Relaxed point defects in NiSi (Pnma)

Each is one defect in a periodic cell, named by the atoms that it adds and removes. Nearby atoms may have rearranged, and its site needn't be the most stable one. Unless it was free, the lattice is the bulk crystal's, which may come from another functional.

Sb in place of one Ni atom (Ni31SbSi32), relaxed in r2SCAN:
64
Lattice="5.1042 -6.7078 5.5583 -5.1042 -6.7078 5.5583 -5.1042 -6.7078 -5.5583" pbc="T T T"
Si -4.192 -9.23 -2.31
Si -3.979 -5.869 -1.953
Ni -7.697 -10.906 -1.767
Ni -2.601 -10.834 -1.761
Ni -2.564 -7.61 -1.73
Ni -2.564 -4.128 -1.73
Ni -5.149 -10.915 -1.056
Ni -5.145 -7.559 -1.005
Si -1.87 -12.577 -0.649
Si -6.753 -12.577 -0.479
Si -6.71 -9.196 -0.496
Si -1.631 -5.869 -0.485
Si -1.62 -9.238 -0.44
Si -1.62 -2.501 -0.44
Si -3.481 -10.887 0.471
Si -3.446 -7.543 0.473
Ni -5.086 -12.577 1.04
Ni -5.061 -9.226 1.042
Ni 0.064 -9.197 1.044
Ni 0.038 -5.869 1.041
Ni 0.064 -2.541 1.044
Sb 0.01 -12.577 1.088
Ni -7.664 -12.577 1.706
Ni -2.556 -12.577 1.706
Ni -2.536 -9.206 1.729
Ni -2.495 -5.869 1.718
Si -6.018 -14.252 2.293
Si -6.018 -10.902 2.293
Si -0.898 -7.538 2.305
Si -0.898 -4.201 2.305
Si -0.976 -14.479 2.471
Si -0.976 -10.675 2.471
Si -4.219 -15.919 3.229
Si -4.239 -12.577 3.227
Si -4.219 -9.235 3.229
Si 0.912 -9.216 3.248
Si -4.192 -5.869 3.2
Si 0.903 -5.869 3.236
Ni 2.504 -7.612 3.797
Ni -2.593 -7.541 3.791
Ni -2.649 -14.227 3.855
Ni -2.649 -10.928 3.855
Ni -5.131 -17.601 4.486
Ni -5.152 -14.255 4.504
Ni -5.152 -10.899 4.504
Ni -5.131 -7.553 4.486
Ni -0.044 -7.531 4.503
Ni -0.04 -10.888 4.553
Si -1.663 -12.577 5.11
Si -1.605 -9.25 5.063
Si -3.321 -17.441 5.923
Si -3.321 -7.713 5.923
Si -3.476 -14.235 6.039
Si -3.476 -10.919 6.039
Si 1.658 -10.904 6.031
Si 1.624 -7.56 6.029
Ni 0.046 -12.577 6.587
Ni 0.044 -9.221 6.6
Ni -2.493 -15.893 7.296
Ni -2.514 -12.577 7.304
Ni -2.493 -9.261 7.296
Ni 2.568 -9.241 7.287
Si -0.896 -14.25 7.852
Si -0.896 -10.904 7.852

Sb in place of one Si atom (Ni32SbSi31), relaxed in r2SCAN:
64
Lattice="5.1042 -6.7078 5.5583 -5.1042 -6.7078 5.5583 -5.1042 -6.7078 -5.5583" pbc="T T T"
Si -4.196 -9.234 -2.318
Sb -4.157 -5.869 -2.259
Ni -7.697 -10.907 -1.757
Ni -2.595 -10.895 -1.734
Ni -2.518 -7.643 -1.699
Ni -2.518 -4.095 -1.699
Ni -5.141 -10.897 -1.054
Ni -5.207 -7.653 -0.986
Si -6.712 -12.577 -0.52
Si -1.672 -12.577 -0.488
Si -6.777 -9.254 -0.457
Si -1.614 -5.869 -0.463
Si -1.621 -9.263 -0.435
Si -1.621 -2.476 -0.435
Si -3.466 -10.89 0.47
Si -3.469 -7.557 0.476
Ni -5.042 -12.577 1.043
Ni -0.003 -12.577 0.991
Ni -5.07 -9.232 1.053
Ni 0.057 -9.239 1.051
Ni 0.05 -5.869 1.055
Ni 0.057 -2.499 1.051
Ni -7.52 -12.577 1.632
Ni -2.524 -12.577 1.729
Ni -2.522 -9.205 1.741
Ni -2.515 -5.869 1.717
Si -5.981 -14.26 2.311
Si -0.985 -14.293 2.28
Si -5.981 -10.894 2.311
Si -0.985 -10.861 2.28
Si -0.902 -7.546 2.301
Si -0.902 -4.193 2.301
Si 0.908 -9.213 3.24
Si -4.198 -5.869 3.23
Si -4.2 -15.94 3.251
Si -4.194 -12.577 3.254
Si -4.2 -9.214 3.251
Si 0.91 -5.869 3.252
Ni -2.609 -14.255 3.842
Ni -2.609 -10.899 3.842
Ni 2.509 -7.551 3.824
Ni -2.593 -7.539 3.801
Ni -5.148 -17.62 4.501
Ni -5.129 -14.256 4.518
Ni -5.129 -10.898 4.518
Ni -5.148 -7.534 4.501
Ni -0.037 -7.55 4.504
Ni -0.102 -10.793 4.572
Si -1.67 -12.577 5.116
Si -1.673 -9.192 5.101
Si -3.455 -17.622 5.989
Si -3.463 -14.26 6.046
Si -3.463 -10.894 6.046
Si 1.635 -10.889 6.035
Si 1.638 -7.556 6.028
Si -3.455 -7.532 5.989
Ni 0.03 -12.577 6.603
Ni 0.035 -9.214 6.611
Ni -2.509 -15.948 7.289
Ni -2.513 -12.577 7.303
Ni -2.509 -9.206 7.289
Ni 2.583 -9.242 7.299
Si -0.916 -14.258 7.865
Si -0.916 -10.896 7.865
